Crystal record: Hg2Zn3S4Se (I-4m2)

Hg2Zn3S4Se was built from Mg2Zn3S4Se (I-4m2; itself a constructed crystal) by replacing Mg by Hg.

Method
The geometry is from r2SCAN (our DFT code, 500 eV cutoff) under symmetry constraints. Values from PBEsol (our DFT code) follow a separate relaxation.

Computing times, on virtual CPUs of a shared AMD EPYC server
Method | k-points | One run
r2SCAN (our DFT code) | 7×7×7 | 2.3 min on 1 CPU
PBEsol (our DFT code) | 7×7×7 | 76 s on 1 CPU
TASK (VASP) | 7×7×7 | not given
PBE0+SOC (our DFT code) | 4×4×4 | 3.5 min on 16 CPUs
HSE06 (our DFT code) | 4×4×4 | 2 min on 2 CPUs
One run is the wall time to compute the 10-atom cell from scratch, at fixed geometry with those k-points, plus any analysis of its bands, orbitals and charges, which differs between methods. Semilocal runs correct the energies, forces and stresses of PBE0+SOC (our DFT code) and HSE06 (our DFT code) for a coarse k-mesh, and a single run's time leaves them out.

Spin-orbit coupling is left out of the properties listed below, though the crystal holds Hg. The formation energy's elemental references include the S8 molecule. For the thermal conductivity, force constants were fitted to randomly displaced supercells, with k-meshes of their own, for the phonons' Boltzmann equation with three-phonon, four-phonon and isotope scattering. The crystal is perfect, ordered and at its 0 K volume, and conduction and scattering by electrons are left out. With PBEsol, half of about 90 measured crystals came within a fifth and nine in ten within a factor of 1.7, not counting the softest and most anharmonic, for which no value is given. Heat that tunnels between modes is added, by Wigner's formula. Where vibrations are sensitive to thermal motion, as here, PBEsol has typically come out a sixth too low. A random alloy can conduct several times less than an ordered one, and tens of times less if its masses differ widely.

Structure
The crystal is tetragonal (I-4m2). Its primitive cell in extended XYZ format, in Å:
10
Lattice="0 -3.9578 0 -3.9578 0 0 1.9789 -1.9789 -14.3943" pbc="T T T"
Hg -1.979 -1.979 -8.945
Hg 0 -3.958 -5.449
S 0 -1.979 -13.111
S 0 -1.979 -1.283
S -1.979 -3.958 -10.56
S -1.979 -3.958 -3.835
Zn 0 0 0
Zn -1.979 -1.979 -2.567
Zn 0 -3.958 -11.828
Se 0 -1.979 -7.197

Properties
Property | Method and value
Band gap (eV) | r2SCAN gives 0.71, PBEsol gives 0.31
Formation energy (eV/atom) | r2SCAN gives −0.665, PBEsol gives −0.550
Volume per atom (Å³) | r2SCAN gives 22.55, PBEsol gives 22.07
Mean lattice thermal conductivity at 300 K (W/(m K)) | PBEsol gives 1.1

In r2SCAN the gap is direct; the valence edge is mainly Se p and S p. In VASP, PBEsol gives a mean lattice thermal conductivity at 300 K of 1.2 W/(m K) (while in our DFT code it gives 1.1 W/(m K)). PBE0 typically makes a semiconductor's gap 0.5 eV too wide. The hybrid PBE0+SOC in our DFT code disagrees on the band gap, giving 1.85 eV. TASK in the program VASP disagrees on the band gap, giving 1.29 eV.

Stability
At 0 K, r2SCAN finds a vibration that is very soft or unstable.